Relaxed structures: Im-3m Li(110) on P63/mmc RhTe(10-11)

16 cells of Li(110) on 5 of RhTe(10-11), with [1-17] along [4-51-3]; the film is strained by +0.9% and −3.0% in the plane and +1.3% along its normal. The learned potential PET-MAD placed the film on the substrate, for up to three pairs of terminations. DFT then relaxed up to 6 Å on each side of the interface, with the rest of the substrate held and the rest of the film rigid, and the same atoms of each slab alone.

The interface (Li80Rh40Te40), relaxed in r2SCAN+rVV10:
160
Lattice="-10.0144 -6.6669 0 10.0144 -6.6669 0 0 0 34.56" pbc="T T F"
Te -2.007 -11.173 6.701
Te 1.999 -11.173 6.701
Te -4.01 -4.506 6.701
Te -0.004 -4.507 6.701
Te 4.002 -4.506 6.701
Te -6.012 -7.724 7.138
Te -2.006 -7.724 7.138
Te 2 -7.724 7.138
Te 6.005 -7.724 7.138
Te -0.003 -1.057 7.138
Rh -4.006 -9.421 7.22
Rh 0 -9.421 7.22
Rh 4.006 -9.421 7.22
Rh -2.003 -2.754 7.22
Rh 2.003 -2.754 7.22
Rh -0.007 -11.998 8.413
Rh -6.015 -5.331 8.413
Rh -2.009 -5.331 8.413
Rh 1.996 -5.331 8.413
Rh 6.002 -5.331 8.413
Te -4.006 -9.671 9.749
Te 0 -9.671 9.749
Te 4.006 -9.671 9.749
Te -2.003 -3.004 9.749
Te 2.003 -3.004 9.749
Rh -6.01 -7.876 9.856
Rh -2.004 -7.876 9.856
Rh 2.002 -7.876 9.856
Rh 6.007 -7.876 9.856
Rh -0.001 -1.209 9.856
Te -8.016 -6.008 10.106
Te -4.01 -6.008 10.106
Te -0.004 -6.008 10.106
Te 4.002 -6.008 10.106
Te 8.008 -6.008 10.106
Rh -2.003 -10.277 11.406
Rh 2.003 -10.277 11.406
Rh -4.006 -3.61 11.406
Rh 0 -3.61 11.406
Rh 4.006 -3.61 11.406
Te 2.02 -7.774 12.481
Te -5.975 -7.872 12.64
Te -2.004 -7.88 12.64
Te 5.992 -7.827 12.591
Te -0.019 -1.181 12.611
Rh -7.985 -6.054 12.78
Rh -3.963 -6.077 12.8
Rh 0 -6.034 12.8
Rh 3.993 -6.013 12.831
Rh 7.987 -6.043 12.829
Te -0.024 -10.948 13.111
Te -5.961 -4.262 13.108
Te -2.011 -4.212 13.062
Te 2.011 -4.19 13.12
Te 6.009 -4.19 13.135
Rh 0.155 -8.498 14.138
Rh 3.896 -8.492 14.161
Rh -2.076 -1.802 14.334
Rh 1.959 -1.771 14.397
Rh -3.954 -8.476 14.485
Te 0.061 -6.144 15.496
Te -7.938 -5.901 15.454
Te 3.959 -6.19 15.613
Te -3.876 -6.002 15.644
Te 7.943 -6.103 15.71
Rh -1.855 -4.326 15.675
Rh -0.03 -10.877 15.806
Rh 5.837 -4.385 15.758
Rh 2.025 -4.317 15.81
Rh -5.934 -4.217 15.842
Te 2.011 -9.168 15.921
Te -0.01 -2.549 16.031
Te -6.071 -9.111 16.235
Te 6.146 -9.217 16.326
Te -2.149 -9.271 16.42
Rh 0.173 -0.133 16.87
Rh 1.927 -6.806 17.165
Rh -1.718 -6.689 17.253
Rh 5.892 -6.702 17.333
Rh -6.869 -6.885 17.575
Li 0.137 -8.701 17.674
Li 3.772 -8.558 17.748
Li -4.165 -7.611 17.71
Li 1.975 -11.137 17.874
Li 0.284 -4.876 17.922
Li 3.594 -4.882 17.966
Li 1.628 -2.358 18.029
Li -1.712 -1.308 18.145
Li -1.112 -11.555 18.154
Li -3.835 -10.658 18.217
Li -5.173 -5.071 18.181
Li -2.444 -4.39 18.184
Li 5.932 -8.915 18.914
Li -6.046 -8.819 19.031
Li -2.02 -8.565 19.099
Li -8.887 -6.713 19.115
Li 1.342 -7.614 19.847
Li 6.687 -6.122 19.792
Li 4.118 -6.809 20.03
Li -1.246 -6.207 20.142
Li -6.624 -5.996 20.377
Li 1.856 -4.783 20.539
Li -0.725 -3.106 20.625
Li 0.648 -10.579 20.664
Li 3.68 -9.732 20.727
Li -4.197 -7.659 20.756
Li -3.721 -4.699 20.821
Li -2.245 -10.417 20.928
Li 9.25 -6.632 20.891
Li 4.852 -3.972 20.912
Li 2.171 -1.884 20.973
Li 6.78 -8.475 21.173
Li -1.102 -11.378 23.198
Li 2.028 -10.128 23.198
Li -3.606 -9.711 23.198
Li 5.157 -8.878 23.198
Li -0.476 -8.461 23.198
Li -6.109 -8.044 23.198
Li 8.287 -7.628 23.198
Li 2.654 -7.211 23.198
Li -2.98 -6.794 23.198
Li -8.613 -6.378 23.198
Li 5.783 -5.961 23.198
Li 0.15 -5.544 23.198
Li -5.483 -5.128 23.198
Li 3.279 -4.294 23.198
Li -2.354 -3.878 23.198
Li 0.776 -2.628 23.198
Li 0.469 -10.762 25.639
Li 3.598 -9.512 25.639
Li -2.035 -9.095 25.639
Li 6.728 -8.262 25.639
Li 1.094 -7.845 25.639
Li -4.539 -7.429 25.639
Li 4.224 -6.595 25.639
Li -1.409 -6.179 25.639
Li -7.042 -5.762 25.639
Li 7.353 -5.345 25.639
Li 1.72 -4.929 25.639
Li -3.913 -4.512 25.639
Li 4.85 -3.679 25.639
Li -0.783 -3.262 25.639
Li 2.346 -2.012 25.639
Li -0.157 -0.345 25.639
Li -1.099 -11.379 28.026
Li 2.03 -10.129 28.026
Li -3.603 -9.712 28.026
Li 5.16 -8.879 28.026
Li -0.473 -8.462 28.026
Li -6.106 -8.046 28.026
Li 8.289 -7.629 28.026
Li 2.656 -7.212 28.026
Li -2.977 -6.795 28.026
Li -8.61 -6.379 28.026
Li 5.786 -5.962 28.026
Li 0.153 -5.545 28.026
Li -5.48 -5.129 28.026
Li 3.282 -4.295 28.026
Li -2.351 -3.879 28.026
Li 0.778 -2.629 28.026

The strained slab of Im-3m Li(110) alone (Li80), relaxed in r2SCAN+rVV10:
80
Lattice="-10.0144 -6.6669 0 10.0144 -6.6669 0 0 0 23.04" pbc="T T F"
Li -1.003 -11.62 6.736
Li 2.162 -10.377 6.706
Li -3.492 -9.944 6.72
Li 5.288 -9.141 6.731
Li -0.352 -8.715 6.742
Li -6.02 -8.288 6.716
Li 2.793 -7.463 6.702
Li -2.843 -7.031 6.671
Li -8.509 -6.609 6.735
Li 5.95 -6.224 6.712
Li 0.283 -5.799 6.706
Li -5.35 -5.379 6.714
Li 3.445 -4.557 6.718
Li -2.212 -4.119 6.706
Li 0.941 -2.896 6.705
Li -1.563 -1.225 6.686
Li 0.536 -10.819 9.104
Li 3.649 -9.572 9.109
Li -1.978 -9.165 9.114
Li 6.797 -8.301 9.087
Li 1.147 -7.894 9.099
Li -4.468 -7.474 9.086
Li 4.287 -6.658 9.091
Li -1.359 -6.242 9.091
Li -6.982 -5.82 9.105
Li 7.364 -5.376 9.119
Li 1.783 -4.989 9.101
Li -3.856 -4.552 9.099
Li 4.885 -3.716 9.119
Li -0.726 -3.32 9.098
Li 2.374 -2.05 9.109
Li -0.139 -0.375 9.105
Li -1.103 -11.287 11.541
Li 2.027 -10.037 11.541
Li -3.606 -9.621 11.541
Li 5.156 -8.787 11.541
Li -0.477 -8.371 11.541
Li -6.11 -7.954 11.541
Li 8.286 -7.537 11.541
Li 2.653 -7.121 11.541
Li -2.98 -6.704 11.541
Li -8.613 -6.287 11.541
Li 5.782 -5.87 11.541
Li 0.149 -5.454 11.541
Li -5.484 -5.037 11.541
Li 3.279 -4.204 11.541
Li -2.354 -3.787 11.541
Li 0.775 -2.537 11.541
Li 0.468 -10.672 13.982
Li 3.597 -9.422 13.982
Li -2.036 -9.005 13.982
Li 6.727 -8.171 13.982
Li 1.094 -7.755 13.982
Li -4.539 -7.338 13.982
Li 4.223 -6.505 13.982
Li -1.41 -6.088 13.982
Li -7.043 -5.671 13.982
Li 7.353 -5.255 13.982
Li 1.72 -4.838 13.982
Li -3.913 -4.421 13.982
Li 4.849 -3.588 13.982
Li -0.784 -3.171 13.982
Li 2.346 -1.921 13.982
Li -0.158 -0.255 13.982
Li -1.1 -11.289 16.369
Li 2.03 -10.039 16.369
Li -3.603 -9.622 16.369
Li 5.159 -8.788 16.369
Li -0.474 -8.372 16.369
Li -6.107 -7.955 16.369
Li 8.289 -7.538 16.369
Li 2.655 -7.122 16.369
Li -2.978 -6.705 16.369
Li -8.611 -6.288 16.369
Li 5.785 -5.872 16.369
Li 0.152 -5.455 16.369
Li -5.481 -5.038 16.369
Li 3.281 -4.205 16.369
Li -2.352 -3.788 16.369
Li 0.778 -2.538 16.369

The interface (Li80Rh40Te40), relaxed in r2SCAN+rVV10:
160
Lattice="-10.0144 -6.6669 0 10.0144 -6.6669 0 0 0 35.84" pbc="T T F"
Rh -8.011 -7.092 7.042
Rh -4.005 -7.092 7.042
Rh 0 -7.092 7.042
Rh 4.006 -7.092 7.042
Rh 8.012 -7.092 7.042
Te -1.998 -11.328 7.7
Te 2.008 -11.328 7.7
Te -4.001 -4.661 7.7
Te 0.005 -4.661 7.7
Te 4.011 -4.661 7.7
Rh -3.999 -9.65 8.199
Rh 0.007 -9.65 8.199
Rh 4.013 -9.65 8.199
Rh -1.996 -2.983 8.199
Rh 2.01 -2.983 8.199
Te -6.008 -7.872 8.329
Te -2.002 -7.872 8.329
Te 2.004 -7.872 8.329
Te 6.01 -7.872 8.329
Te 0.001 -1.205 8.329
Rh -0.006 -12.056 9.544
Rh -6.014 -5.389 9.544
Rh -2.008 -5.389 9.544
Rh 1.997 -5.389 9.544
Rh 6.003 -5.389 9.544
Te -4.005 -9.69 10.828
Te 0.001 -9.69 10.828
Te 4.006 -9.69 10.828
Te -2.002 -3.023 10.828
Te 2.003 -3.023 10.828
Rh -6.009 -7.85 11.011
Rh -2.003 -7.85 11.011
Rh 2.003 -7.85 11.011
Rh 6.008 -7.85 11.011
Rh 0 -1.183 11.011
Te -8.014 -6.032 11.261
Te -4.008 -6.032 11.261
Te -0.003 -6.032 11.261
Te 4.003 -6.032 11.261
Te 8.009 -6.032 11.261
Rh -2.013 -10.251 12.541
Rh 1.999 -10.253 12.542
Rh -4.012 -3.59 12.541
Rh -0.001 -3.576 12.541
Rh 4.023 -3.582 12.534
Te -5.992 -7.834 13.748
Te -2.014 -7.836 13.739
Te 2 -7.825 13.723
Te 6 -7.819 13.724
Te 0.005 -1.151 13.721
Rh -8.005 -6.005 13.96
Rh -4.001 -6.017 13.972
Rh -0.002 -6 13.952
Rh 3.992 -5.992 13.978
Rh 8.012 -5.996 13.971
Te -0.003 -10.883 14.223
Te -6.006 -4.211 14.226
Te -2.007 -4.204 14.217
Te 2.012 -4.191 14.203
Te 6.006 -4.197 14.239
Rh -0.016 -8.499 15.379
Rh 3.995 -8.489 15.389
Rh -2.008 -1.82 15.38
Rh 2.021 -1.817 15.395
Rh -4.002 -8.496 15.461
Te -7.988 -6.103 16.73
Te -0.001 -6.055 16.674
Te 3.978 -6.095 16.74
Te 8.003 -6.123 16.732
Te -3.98 -6.06 16.753
Rh 1.977 -4.341 16.929
Rh 0.01 -11.067 16.967
Rh -5.999 -4.354 16.976
Rh 6.019 -4.406 17.034
Rh -1.988 -4.326 16.968
Te -1.966 -9.252 17.226
Te 1.99 -9.244 17.181
Te 5.997 -9.192 17.204
Te 0.006 -2.506 17.155
Te -5.982 -9.261 17.293
Li -3.91 -8.091 18.63
Li 1.815 -6.876 18.592
Li -9.977 -6.65 18.627
Li 5.906 -6.672 18.682
Li -1.726 -6.545 18.697
Li -6.064 -6.434 18.7
Li -1.881 -11.396 19.03
Li 1.94 -11.269 19.045
Li 0.08 -4.475 19.006
Li -1.983 -2.293 19.048
Li 2.028 -2.156 19.047
Li 3.995 -9.206 19.132
Li 3.287 -4.775 19.104
Li -3.833 -4.581 19.062
Li -0.019 -9.252 19.158
Li 5.626 -3.816 19.517
Li 3.612 -6.997 21.449
Li -5.682 -7.918 21.454
Li -3.084 -6.418 21.503
Li -5.579 -4.731 21.502
Li -0.49 -11.116 21.633
Li 2.127 -9.493 21.648
Li 5.967 -8.857 21.585
Li -0.396 -7.762 21.635
Li 8.828 -7.419 21.573
Li -8.186 -6.268 21.564
Li 6.402 -5.73 21.635
Li 1.141 -5.464 21.555
Li -1.593 -4.011 21.594
Li -2.959 -9.403 21.698
Li 1.206 -2.541 21.737
Li 3.839 -4.057 21.861
Li -2.171 -11.746 24.116
Li 0.959 -10.496 24.116
Li -4.674 -10.079 24.116
Li 4.088 -9.246 24.116
Li -1.545 -8.829 24.116
Li -7.178 -8.412 24.116
Li 7.218 -7.996 24.116
Li 1.585 -7.579 24.116
Li -4.048 -7.162 24.116
Li -9.681 -6.746 24.116
Li 4.714 -6.329 24.116
Li -0.919 -5.912 24.116
Li -6.552 -5.495 24.116
Li 2.211 -4.662 24.116
Li -3.423 -4.245 24.116
Li -0.293 -2.995 24.116
Li -0.6 -11.13 26.557
Li 2.529 -9.88 26.557
Li -3.104 -9.463 26.557
Li 5.659 -8.63 26.557
Li 0.026 -8.213 26.557
Li -5.607 -7.796 26.557
Li 8.788 -7.38 26.557
Li 3.155 -6.963 26.557
Li -2.478 -6.547 26.557
Li -8.111 -6.13 26.557
Li 6.285 -5.713 26.557
Li 0.652 -5.296 26.557
Li -4.982 -4.88 26.557
Li 3.781 -4.046 26.557
Li -1.852 -3.63 26.557
Li 1.277 -2.38 26.557
Li -2.168 -11.747 28.944
Li 0.961 -10.497 28.944
Li -4.672 -10.08 28.944
Li 4.091 -9.247 28.944
Li -1.542 -8.83 28.944
Li -7.175 -8.413 28.944
Li 7.22 -7.997 28.944
Li 1.587 -7.58 28.944
Li -4.046 -7.163 28.944
Li -9.679 -6.747 28.944
Li 4.717 -6.33 28.944
Li -0.916 -5.913 28.944
Li -6.549 -5.497 28.944
Li 2.213 -4.663 28.944
Li -3.42 -4.247 28.944
Li -0.29 -2.997 28.944
